Relaxed structures from a DFT study of a C dangling bond (backed by three Si) near the interface of SiO2 on the polar faces of 4H-SiC

They can include metastable forms and reference structures, such as a clean host or a free molecule. Learned potentials proposed many of the starting structures, and made any amorphous part.

A periodic cell (C91H7O63Si120, charge -1), relaxed in r2SCAN:
281
Lattice="11.0972 0 0 -0.4268 11.089 0 -0.8096 0.6209 25.9901" pbc="T T T"
C 4.063 4.637 0.501
C 4.935 1.634 0.648
C 3.171 7.627 0.628
C 7.962 1.042 0.735
C 0.969 5.31 0.725
C 6.161 6.866 0.7
C 8.282 9.032 0.699
C 10.853 0.11 0.761
C 1.885 2.386 0.758
C 10.012 3.053 0.781
C 7.037 3.893 0.781
C 9.185 6.067 0.815
C 0.188 8.302 0.784
C 5.305 9.817 0.785
C 2.316 10.562 0.753
Si 3.625 2.9 1.226
Si 2.748 5.862 1.158
Si 6.599 2.177 1.344
Si 5.741 5.134 1.288
Si 7.864 7.326 1.343
Si 4.871 8.086 1.329
Si 1.831 8.803 1.303
Si 10.037 9.458 1.343
Si 7.041 10.317 1.264
Si 1.458 0.658 1.368
Si 0.605 3.591 1.374
Si 8.745 4.326 1.394
Si -0.209 6.659 1.381
Si 4.025 11.037 1.356
Si 9.64 1.359 1.486
C 2.75 5.845 3.122
C 6.594 2.152 3.235
C 3.62 2.9 3.16
C 5.728 5.114 3.194
C 7.878 7.322 3.232
C 4.88 8.074 3.217
C 1.917 8.811 3.232
C 7.034 10.314 3.191
C 4.035 11.037 3.24
C 1.468 0.669 3.256
C 9.601 1.39 3.327
C 0.618 3.61 3.259
C 8.735 4.354 3.268
C -0.227 6.565 3.276
C 9.992 9.531 3.261
Si 3.182 1.177 3.847
Si 5.309 3.389 3.834
Si 2.338 4.13 3.81
Si 7.441 5.598 3.846
Si 4.445 6.344 3.814
Si 1.488 7.081 3.83
Si 6.594 8.572 3.828
Si 6.17 0.428 3.852
Si 0.21 1.895 3.91
Si 8.3 2.633 3.884
Si 10.447 4.854 3.88
Si 9.592 7.809 3.871
Si 3.602 9.306 3.857
Si 0.618 10.019 3.864
Si 8.73 10.749 3.89
C 5.312 3.382 5.743
C 2.342 4.126 5.731
C 7.442 5.597 5.746
C 4.454 6.345 5.727
C 1.493 7.074 5.743
C 6.591 8.567 5.736
C 6.169 0.419 5.753
C 3.184 1.174 5.758
C 0.2 1.898 5.792
C 8.296 2.632 5.771
C 10.443 4.849 5.77
C 9.585 7.808 5.768
C 3.611 9.306 5.763
C 0.622 10.031 5.773
C 8.721 10.759 5.782
Si 1.48 0.668 6.395
Si 9.578 1.396 6.382
Si 6.585 2.139 6.372
Si 3.611 2.894 6.379
Si 0.638 3.629 6.374
Si 8.729 4.362 6.367
Si 5.729 5.114 6.355
Si 2.76 5.847 6.373
Si -0.216 6.58 6.362
Si 7.868 7.33 6.356
Si 4.886 8.07 6.365
Si 1.908 8.799 6.379
Si 10.01 9.533 6.389
Si 7.016 10.28 6.39
Si 4.037 11.027 6.384
C 5.727 5.114 8.246
C -0.213 6.584 8.248
C 7.862 7.335 8.241
C 1.479 0.673 8.293
C 9.577 1.395 8.261
C 6.581 2.13 8.262
C 3.613 2.888 8.286
C 0.644 3.63 8.261
C 8.73 4.36 8.252
C 2.759 5.844 8.28
C 4.887 8.066 8.268
C 1.907 8.799 8.28
C 10.011 9.538 8.284
C 7.013 10.282 8.29
C 4.034 11.024 8.289
Si 6.992 3.861 8.838
Si 9.163 6.117 8.827
Si 7.874 0.92 8.915
Si 4.882 1.655 8.937
Si 1.909 2.403 8.922
Si 10.039 3.11 8.851
Si 4.033 4.612 8.915
Si 1.052 5.35 8.908
Si 6.164 6.834 8.888
Si 3.188 7.569 8.914
Si 0.198 8.304 8.899
Si 8.297 9.049 8.902
Si 5.308 9.786 8.921
Si 2.331 10.525 8.914
Si -0.664 11.268 8.907
C 10.05 3.098 10.718
C 6.984 3.851 10.694
C 9.161 6.122 10.682
C 7.877 0.925 10.832
C 1.907 2.412 10.835
C 4.037 4.612 10.829
C 1.051 5.346 10.825
C 6.165 6.832 10.791
C 3.192 7.57 10.827
C 0.193 8.298 10.797
C 8.295 9.048 10.804
C 5.309 9.786 10.831
C 2.326 10.527 10.809
C -0.669 11.277 10.805
C 4.879 1.653 10.873
Si 8.731 4.357 11.109
Si 1.471 0.677 11.415
Si 5.77 5.095 11.395
Si -0.258 6.564 11.402
Si 7.881 7.302 11.394
Si 1.896 8.802 11.424
Si 10.013 9.545 11.402
Si 7.019 10.282 11.446
Si 9.586 1.428 11.457
Si 6.605 2.166 11.455
Si 3.6 2.903 11.503
Si 0.603 3.624 11.46
Si 2.763 5.846 11.459
Si 4.9 8.062 11.467
Si 4.02 11 11.483
C 8.737 4.341 12.836
C 1.475 0.679 13.276
C 5.813 5.082 13.28
C -0.287 6.536 13.309
C 7.899 7.273 13.295
C 1.877 8.798 13.303
C 10.015 9.56 13.276
C 7.019 10.281 13.339
C 9.583 1.454 13.442
C 6.618 2.178 13.394
C 0.563 3.627 13.419
C 2.781 5.86 13.37
C 4.917 8.056 13.416
C 4.018 10.982 13.409
C 3.581 2.922 13.472
Si 7.634 5.44 13.81
Si 8.354 2.881 13.893
Si 10.194 4.795 13.863
Si 4.552 6.3 13.933
Si 1.419 7.075 13.906
Si 9.594 7.817 13.859
Si 0.616 10.047 13.896
Si 8.727 10.779 13.942
Si 6.167 0.429 13.973
Si 3.162 1.148 13.972
Si 0.224 1.875 14.003
Si 5.346 3.414 13.972
Si 6.66 8.528 13.974
Si 3.555 9.217 14.041
Si 2.245 4.197 14.051
C 8.717 4.409 15.162
H 1.259 7.149 15.353
O 9.536 7.949 15.493
O 0.669 10.213 15.545
O 6.053 0.432 15.591
O 2.956 1.028 15.606
O 5.508 3.624 15.607
O 4.787 6.164 15.566
O 6.985 8.565 15.61
O 8.732 10.521 15.577
O 0.429 1.661 15.667
O 1.991 4.48 15.67
O 3.325 8.942 15.662
Si 8.483 9.009 16.145
Si 1.53 0.546 16.235
H 8.697 4.449 16.248
Si 5.181 4.913 16.532
H 10.391 1.752 17.1
Si 2.393 5.13 17.109
O 2.439 6.747 17.107
Si 3.078 8.243 17.121
Si 6.215 0.745 17.153
O 7.441 1.782 17.321
O 3.875 4.567 17.42
O 6.271 5.281 17.663
O 8.751 8.955 17.713
O 4.877 1.452 17.751
O 4.542 8.172 17.791
O 1.222 11.501 17.835
O 6.075 10.402 17.872
O 10.006 1.523 17.958
O 2.091 9.104 18.074
O 1.491 4.575 18.331
Si 8.597 2.147 18.395
O 8.715 3.77 18.522
Si 5.574 9.064 18.645
O 8.943 6.474 18.703
Si 8.389 7.982 18.95
Si 1.473 10.322 18.951
O 6.775 8.064 19.054
Si 4.547 2.21 19.151
O 2.984 2.598 19.279
Si 5.878 5.035 19.26
O 5.482 3.479 19.413
Si 8.699 5.07 19.493
O 0.058 10.007 19.649
Si 1.872 3.699 19.66
H 4.828 5.93 19.732
O 8.148 1.443 19.781
O 4.84 9.551 19.983
O 7.223 5.226 20.142
O 0.517 2.99 20.193
O 2.499 10.667 20.177
O 4.961 1.158 20.295
O 9.048 8.577 20.282
O 9.797 4.859 20.649
Si 4.052 10.761 20.686
Si 10.093 9.682 20.83
O 2.427 4.65 20.875
Si 8.66 1.154 21.286
Si -0.52 3.592 21.305
O 9.248 10.978 21.3
O 9.515 2.465 21.724
O 1.025 6.682 21.747
O -0.223 9.019 22.077
O 7.339 0.917 22.206
Si 1.645 5.246 22.18
O 4.518 10.661 22.23
O 0.415 4.2 22.497
Si 0.191 7.629 22.776
Si 5.62 11.515 23.084
O 9.955 6.796 23.208
O 2.541 5.499 23.498
O 5.219 1.575 23.824
O 1.186 7.881 24.02
O 8.855 4.442 24.073
O 4.119 3.702 24.228
O 9.757 2.02 24.319
O 5.08 5.999 24.306
O 3.942 8.196 24.276
O 6.681 8.252 24.272
O 2.375 10.112 24.327
O 8.689 10.401 24.299
O 6.152 10.646 24.318
O 0.005 11.274 24.297
O 2.631 1.578 24.364
Si 9.577 5.874 24.479
Si 3.684 5.178 24.61
Si 4.076 2.204 24.756
Si 5.325 7.522 24.823
Si 2.438 8.561 24.776
Si 7.329 9.671 24.841
Si 1.49 11.316 24.904
Si 9.641 11.609 24.89
Si 8.803 3.119 25.042
O 7.437 2.151 25.324
O -0.103 5.666 25.282
O 8.474 6.687 25.346
H 0.994 3.016 25.652
H 6.265 4.503 25.677
H 4.459 10.445 25.683

A periodic cell (C91H7O63Si120, net moment 1 μB), relaxed in r2SCAN:
281
Lattice="11.0972 0 0 -0.4268 11.089 0 -0.8096 0.6209 25.9901" pbc="T T T"
C 4.059 4.632 0.499
C 4.931 1.632 0.64
C 3.172 7.622 0.62
C 7.959 1.039 0.728
C 0.972 5.295 0.712
C 6.157 6.86 0.693
C 8.272 9.024 0.693
C 2.32 10.561 0.748
C 10.849 0.112 0.753
C 1.885 2.378 0.751
C 10.012 3.048 0.776
C 7.03 3.886 0.77
C 9.179 6.061 0.804
C 5.302 9.813 0.775
C 0.186 8.294 0.941
Si 3.624 2.895 1.227
Si 2.752 5.851 1.161
Si 6.594 2.172 1.341
Si 5.737 5.127 1.287
Si 7.853 7.318 1.344
Si 4.878 8.083 1.326
Si 1.909 8.821 1.331
Si 7.031 10.319 1.262
Si 1.458 0.657 1.37
Si 0.604 3.574 1.374
Si 8.735 4.313 1.382
Si -0.23 6.569 1.419
Si 9.971 9.508 1.367
Si 4.034 11.042 1.354
Si 9.631 1.363 1.486
C 2.749 5.84 3.118
C 6.593 2.149 3.229
C 3.619 2.896 3.156
C 5.727 5.109 3.189
C 7.875 7.316 3.227
C 4.879 8.069 3.211
C 1.909 8.804 3.232
C 7.032 10.31 3.184
C 4.034 11.034 3.234
C 1.467 0.665 3.252
C 9.6 1.386 3.323
C 0.618 3.605 3.254
C 8.733 4.352 3.256
C -0.223 6.563 3.285
C 9.995 9.523 3.26
Si 5.308 3.385 3.837
Si 2.339 4.123 3.814
Si 7.437 5.592 3.848
Si 4.447 6.339 3.817
Si 1.496 7.069 3.843
Si 6.592 8.569 3.831
Si 6.169 0.427 3.855
Si 3.183 1.176 3.85
Si 0.209 1.892 3.913
Si 8.296 2.63 3.884
Si 10.443 4.836 3.887
Si 9.581 7.801 3.881
Si 3.611 9.306 3.862
Si 0.618 10.024 3.874
Si 8.721 10.752 3.895
C 6.169 0.415 5.749
C 5.312 3.379 5.739
C 2.342 4.123 5.729
C 7.441 5.594 5.741
C 4.453 6.341 5.723
C 1.492 7.071 5.742
C 6.59 8.564 5.732
C 3.183 1.171 5.755
C 0.2 1.895 5.789
C 8.296 2.63 5.766
C 10.441 4.846 5.766
C 9.584 7.805 5.765
C 3.608 9.302 5.757
C 0.621 10.028 5.77
C 8.722 10.754 5.777
Si 1.48 0.667 6.4
Si 9.578 1.395 6.385
Si 6.585 2.136 6.375
Si 3.612 2.891 6.383
Si 0.639 3.626 6.379
Si 8.726 4.359 6.371
Si 5.728 5.109 6.358
Si 2.761 5.842 6.379
Si -0.217 6.576 6.369
Si 7.864 7.326 6.36
Si 4.884 8.065 6.369
Si 1.907 8.796 6.386
Si 10.009 9.53 6.396
Si 7.013 10.276 6.394
Si 4.036 11.025 6.388
C 8.73 4.358 8.249
C 5.726 5.112 8.243
C -0.213 6.582 8.246
C 7.862 7.333 8.238
C 1.478 0.67 8.291
C 9.576 1.392 8.258
C 6.581 2.127 8.259
C 3.613 2.886 8.284
C 0.643 3.628 8.258
C 2.758 5.842 8.278
C 4.886 8.064 8.265
C 1.906 8.797 8.278
C 10.01 9.536 8.281
C 7.013 10.28 8.286
C 4.034 11.021 8.286
Si 6.992 3.859 8.84
Si 9.162 6.115 8.83
Si 7.873 0.918 8.917
Si 4.882 1.653 8.94
Si 1.909 2.402 8.926
Si 10.038 3.108 8.853
Si 4.033 4.609 8.919
Si 1.052 5.347 8.912
Si 6.163 6.832 8.891
Si 3.188 7.566 8.918
Si 0.197 8.302 8.903
Si 8.296 9.046 8.905
Si 5.308 9.784 8.923
Si 2.331 10.523 8.917
Si -0.665 11.267 8.91
C 10.05 3.097 10.716
C 6.984 3.85 10.692
C 9.161 6.121 10.68
C 7.877 0.924 10.829
C 1.906 2.41 10.833
C 4.037 4.611 10.827
C 1.05 5.344 10.824
C 6.165 6.831 10.789
C 3.191 7.569 10.825
C 0.192 8.297 10.795
C 8.295 9.046 10.802
C 5.308 9.785 10.829
C 2.326 10.525 10.806
C -0.669 11.275 10.803
C 4.879 1.652 10.87
Si 8.731 4.356 11.111
Si 1.471 0.676 11.416
Si 5.77 5.094 11.397
Si -0.259 6.563 11.405
Si 7.88 7.301 11.397
Si 1.895 8.8 11.426
Si 10.012 9.544 11.405
Si 7.019 10.281 11.447
Si 9.586 1.427 11.459
Si 6.604 2.165 11.457
Si 3.6 2.902 11.505
Si 0.603 3.623 11.463
Si 2.763 5.845 11.461
Si 4.9 8.061 11.47
Si 4.02 10.999 11.484
C 8.737 4.34 12.836
C 1.475 0.678 13.274
C 5.813 5.082 13.279
C -0.287 6.536 13.309
C 7.899 7.273 13.295
C 1.876 8.798 13.302
C 10.015 9.56 13.275
C 7.019 10.281 13.337
C 9.583 1.454 13.439
C 6.618 2.178 13.392
C 0.563 3.627 13.418
C 2.781 5.86 13.369
C 4.917 8.056 13.415
C 4.018 10.981 13.407
C 3.581 2.922 13.469
Si 7.634 5.44 13.811
Si 8.354 2.88 13.894
Si 10.193 4.795 13.864
Si 4.552 6.3 13.934
Si 1.419 7.074 13.908
Si 9.594 7.817 13.861
Si 0.616 10.047 13.897
Si 8.728 10.78 13.941
Si 6.167 0.429 13.973
Si 3.162 1.148 13.971
Si 0.224 1.875 14.003
Si 5.346 3.413 13.973
Si 6.66 8.529 13.975
Si 3.554 9.217 14.042
Si 2.245 4.196 14.053
C 8.717 4.408 15.162
H 1.258 7.15 15.355
O 9.536 7.951 15.493
O 0.67 10.215 15.545
O 6.052 0.435 15.59
O 2.958 1.029 15.604
O 5.508 3.624 15.606
O 4.788 6.164 15.565
O 6.986 8.569 15.61
O 8.732 10.525 15.575
O 0.429 1.663 15.665
O 1.992 4.481 15.67
O 3.325 8.944 15.66
Si 8.484 9.014 16.145
Si 1.531 0.548 16.233
H 8.697 4.449 16.248
Si 5.183 4.914 16.532
H 10.394 1.752 17.099
Si 2.396 5.132 17.108
O 2.44 6.749 17.106
Si 3.078 8.245 17.121
Si 6.216 0.75 17.152
O 7.441 1.789 17.317
O 3.877 4.568 17.422
O 6.274 5.283 17.661
O 8.753 8.968 17.712
O 4.879 1.455 17.754
O 4.541 8.178 17.791
O 1.224 11.508 17.835
O 6.078 10.408 17.872
O 10.008 1.529 17.957
O 2.09 9.107 18.073
O 1.496 4.58 18.334
Si 8.599 2.156 18.386
O 8.721 3.779 18.517
Si 5.576 9.067 18.641
O 8.95 6.487 18.699
Si 8.39 7.992 18.946
Si 1.477 10.328 18.947
O 6.777 8.067 19.051
Si 4.555 2.216 19.153
O 2.992 2.604 19.29
Si 5.884 5.04 19.258
O 5.491 3.484 19.418
Si 8.703 5.081 19.483
Si 1.879 3.705 19.66
H 4.832 5.934 19.731
O 0.06 10.019 19.651
O 8.149 1.457 19.777
O 4.847 9.553 19.984
O 7.229 5.235 20.139
O 0.526 2.996 20.202
O 2.502 10.671 20.176
O 4.968 1.163 20.3
O 9.045 8.591 20.282
O 9.804 4.874 20.641
Si 4.055 10.765 20.677
Si 10.089 9.698 20.82
O 2.429 4.66 20.881
Si 8.663 1.172 21.277
Si -0.519 3.607 21.296
O 9.25 10.994 21.309
O 9.514 2.483 21.727
O 1.049 6.711 21.757
O -0.233 9.036 22.08
O 7.347 0.934 22.211
Si 1.646 5.259 22.176
O 4.519 10.665 22.228
O 0.405 4.227 22.498
Si 0.187 7.647 22.764
Si 5.622 11.521 23.068
O 9.96 6.795 23.194
O 2.53 5.517 23.509
O 5.221 1.569 23.833
O 8.831 4.457 24.091
O 1.134 7.917 24.055
O 4.105 3.7 24.217
O 9.763 2.026 24.311
O 5.082 5.986 24.308
O 3.933 8.176 24.264
O 6.677 8.242 24.273
O 2.391 10.114 24.327
O 8.712 10.368 24.328
O 6.164 10.65 24.304
O 0.002 11.239 24.323
O 2.621 1.582 24.359
Si 9.59 5.875 24.462
Si 3.678 5.176 24.603
Si 4.073 2.204 24.746
Si 5.32 7.511 24.814
Si 2.438 8.559 24.761
Si 7.32 9.665 24.829
Si 1.5 11.316 24.894
Si 9.635 11.618 24.879
Si 8.798 3.119 25.037
O 7.443 2.141 25.32
O -0.093 5.651 25.274
O 8.548 6.76 25.346
H 0.994 3.01 25.646
H 6.252 4.494 25.665
H 4.46 10.445 25.672

A periodic cell (C91H7O63Si120, charge +1), relaxed in r2SCAN:
281
Lattice="11.0972 0 0 -0.4268 11.089 0 -0.8096 0.6209 25.9901" pbc="T T T"
C 4.058 4.63 0.495
C 4.929 1.632 0.636
C 3.172 7.618 0.616
C 7.958 1.036 0.723
C 1.885 2.376 0.746
C 0.975 5.291 0.702
C 6.155 6.857 0.689
C 8.27 9.018 0.69
C 2.32 10.561 0.746
C 10.849 0.111 0.751
C 10.011 3.045 0.772
C 7.027 3.883 0.763
C 9.176 6.06 0.801
C 5.302 9.811 0.768
C 0.189 8.294 1.069
Si 3.625 2.894 1.224
Si 2.756 5.845 1.16
Si 6.592 2.17 1.337
Si 5.734 5.123 1.284
Si 7.847 7.313 1.343
Si 4.883 8.081 1.322
Si 1.94 8.829 1.33
Si 7.028 10.321 1.257
Si 1.458 0.658 1.371
Si 0.603 3.567 1.37
Si 8.73 4.305 1.374
Si -0.237 6.536 1.429
Si 9.946 9.525 1.367
Si 4.04 11.044 1.351
Si 9.627 1.365 1.484
C 2.748 5.838 3.115
C 6.592 2.147 3.224
C 3.618 2.894 3.153
C 0.618 3.602 3.25
C 8.732 4.351 3.249
C 5.726 5.107 3.184
C 7.874 7.314 3.224
C 4.879 8.067 3.206
C 1.899 8.798 3.246
C 7.03 10.309 3.179
C 4.035 11.033 3.23
C 1.467 0.663 3.25
C 9.599 1.386 3.32
C -0.221 6.566 3.301
C 10.001 9.515 3.275
Si 5.307 3.383 3.836
Si 2.34 4.119 3.815
Si 7.434 5.588 3.848
Si 4.449 6.335 3.817
Si 6.592 8.568 3.831
Si 6.17 0.428 3.855
Si 3.185 1.177 3.851
Si 0.208 1.89 3.914
Si 8.293 2.629 3.883
Si 10.438 4.819 3.886
Si 1.502 7.06 3.852
Si 9.573 7.796 3.887
Si 3.625 9.309 3.86
Si 0.619 10.03 3.883
Si 8.711 10.76 3.894
C 6.169 0.414 5.746
C 5.312 3.377 5.736
C 2.342 4.122 5.726
C 7.439 5.593 5.738
C 4.452 6.339 5.72
C 1.492 7.07 5.746
C 6.588 8.562 5.729
C 3.183 1.171 5.752
C 0.2 1.895 5.787
C 8.295 2.629 5.762
C 10.441 4.848 5.763
C 9.583 7.804 5.768
C 3.605 9.301 5.753
C 0.621 10.028 5.773
C 8.723 10.752 5.775
Si 1.482 0.67 6.404
Si 9.579 1.397 6.385
Si 6.584 2.135 6.376
Si 3.613 2.89 6.385
Si 0.642 3.625 6.38
Si 8.721 4.358 6.371
Si 5.727 5.107 6.359
Si 2.764 5.838 6.382
Si -0.218 6.574 6.373
Si 7.859 7.323 6.363
Si 4.884 8.06 6.369
Si 1.908 8.796 6.391
Si 10.008 9.531 6.4
Si 7.01 10.274 6.395
Si 4.036 11.027 6.389
C 8.73 4.358 8.245
C 5.725 5.112 8.24
C -0.214 6.582 8.246
C 7.861 7.332 8.236
C 1.478 0.671 8.29
C 9.576 1.391 8.256
C 6.58 2.127 8.257
C 3.612 2.886 8.281
C 0.642 3.629 8.256
C 2.758 5.842 8.277
C 4.884 8.064 8.261
C 1.906 8.797 8.277
C 10.01 9.536 8.281
C 7.013 10.28 8.283
C 4.033 11.021 8.283
Si 6.99 3.858 8.84
Si 9.16 6.114 8.831
Si 7.872 0.918 8.92
Si 4.882 1.653 8.942
Si 1.91 2.402 8.928
Si 10.038 3.108 8.854
Si 4.033 4.608 8.921
Si 1.053 5.346 8.915
Si 6.162 6.831 8.892
Si 3.188 7.566 8.92
Si 0.197 8.302 8.906
Si 8.295 9.046 8.908
Si 5.307 9.784 8.925
Si 2.331 10.524 8.919
Si -0.665 11.268 8.912
C 10.048 3.097 10.715
C 6.983 3.85 10.69
C 9.16 6.121 10.679
C 7.876 0.924 10.827
C 1.906 2.411 10.831
C 4.036 4.611 10.825
C 1.05 5.345 10.822
C 6.164 6.832 10.787
C 3.191 7.569 10.824
C 0.192 8.297 10.794
C 8.294 9.047 10.8
C 5.308 9.786 10.826
C 2.325 10.526 10.805
C -0.67 11.276 10.801
C 4.878 1.652 10.868
Si 8.729 4.357 11.111
Si 1.471 0.677 11.418
Si 5.769 5.095 11.398
Si -0.259 6.564 11.408
Si 7.879 7.302 11.399
Si 1.895 8.802 11.429
Si 10.012 9.545 11.407
Si 7.018 10.281 11.449
Si 9.585 1.427 11.462
Si 6.604 2.165 11.459
Si 3.599 2.903 11.508
Si 0.602 3.624 11.466
Si 2.763 5.846 11.464
Si 4.9 8.063 11.473
Si 4.02 11 11.487
C 8.739 4.34 12.836
C 1.475 0.679 13.272
C 5.814 5.082 13.277
C -0.287 6.536 13.308
C 7.899 7.273 13.293
C 1.876 8.798 13.301
C 10.015 9.561 13.274
C 7.019 10.282 13.336
C 9.583 1.454 13.437
C 6.618 2.178 13.389
C 0.564 3.628 13.416
C 2.781 5.861 13.368
C 4.917 8.057 13.413
C 4.018 10.982 13.406
C 3.582 2.922 13.468
Si 7.633 5.441 13.811
Si 8.354 2.88 13.895
Si 10.195 4.795 13.865
Si 4.553 6.301 13.936
Si 1.419 7.075 13.91
Si 9.594 7.818 13.863
Si 0.616 10.048 13.899
Si 8.727 10.78 13.942
Si 6.166 0.43 13.976
Si 3.162 1.149 13.973
Si 0.225 1.876 14.005
Si 5.346 3.414 13.974
Si 6.66 8.53 13.978
Si 3.554 9.218 14.045
Si 2.245 4.197 14.055
C 8.716 4.409 15.158
H 1.257 7.149 15.356
O 9.535 7.953 15.493
O 0.67 10.217 15.544
O 6.051 0.436 15.59
O 2.958 1.03 15.603
O 5.511 3.626 15.604
O 4.791 6.164 15.563
O 6.987 8.57 15.609
O 8.733 10.527 15.573
O 0.431 1.665 15.664
O 1.99 4.482 15.67
O 3.324 8.942 15.659
Si 8.485 9.017 16.147
Si 1.532 0.55 16.235
H 8.694 4.452 16.244
Si 5.184 4.914 16.535
H 10.402 1.759 17.11
Si 2.395 5.133 17.11
O 2.439 6.749 17.103
Si 3.077 8.245 17.123
Si 6.217 0.751 17.154
O 7.444 1.789 17.314
O 3.876 4.566 17.419
O 6.275 5.284 17.662
O 8.756 8.972 17.714
O 4.881 1.457 17.755
O 4.541 8.179 17.791
O 1.225 11.511 17.835
O 6.078 10.408 17.871
O 10.009 1.529 17.964
O 2.088 9.109 18.072
O 1.496 4.578 18.336
Si 8.6 2.161 18.383
O 8.723 3.783 18.51
Si 5.578 9.067 18.64
O 8.954 6.491 18.697
Si 8.391 7.994 18.945
Si 1.477 10.33 18.946
O 6.779 8.067 19.049
Si 4.559 2.219 19.155
O 2.996 2.604 19.295
Si 5.886 5.043 19.26
O 5.494 3.486 19.421
Si 8.705 5.085 19.478
Si 1.882 3.703 19.66
H 4.833 5.936 19.733
O 0.061 10.024 19.652
O 8.146 1.466 19.777
O 4.851 9.553 19.986
O 7.233 5.238 20.138
O 0.529 2.995 20.208
O 2.503 10.672 20.176
O 4.973 1.164 20.302
O 9.044 8.595 20.284
O 9.807 4.878 20.636
Si 4.057 10.765 20.672
Si 10.086 9.706 20.816
O 2.428 4.663 20.882
Si 8.664 1.18 21.273
Si -0.52 3.611 21.292
O 9.249 11.001 21.313
O 9.514 2.489 21.733
O 1.057 6.723 21.76
O -0.238 9.047 22.083
O 7.351 0.939 22.217
Si 1.643 5.264 22.171
O 4.516 10.665 22.228
O 0.399 4.239 22.499
Si 0.185 7.655 22.754
Si 5.623 11.521 23.059
O 9.961 6.798 23.19
O 2.523 5.525 23.511
O 5.224 1.561 23.843
O 8.82 4.465 24.1
O 1.115 7.926 24.067
O 4.1 3.698 24.213
O 9.769 2.027 24.312
O 5.083 5.98 24.308
O 3.93 8.168 24.262
O 6.681 8.231 24.276
O 2.399 10.114 24.329
O 8.719 10.356 24.336
O 6.166 10.645 24.299
O 0.001 11.224 24.333
O 2.616 1.584 24.36
Si 9.596 5.875 24.452
Si 3.674 5.175 24.593
Si 4.072 2.203 24.738
Si 2.435 8.556 24.749
Si 5.318 7.504 24.807
Si 7.317 9.659 24.818
Si 1.503 11.314 24.886
Si 9.632 11.618 24.87
Si 8.796 3.118 25.031
O 7.447 2.135 25.318
O -0.09 5.637 25.273
O 8.585 6.787 25.352
H 0.994 3.007 25.641
H 6.247 4.492 25.659
H 4.461 10.444 25.666
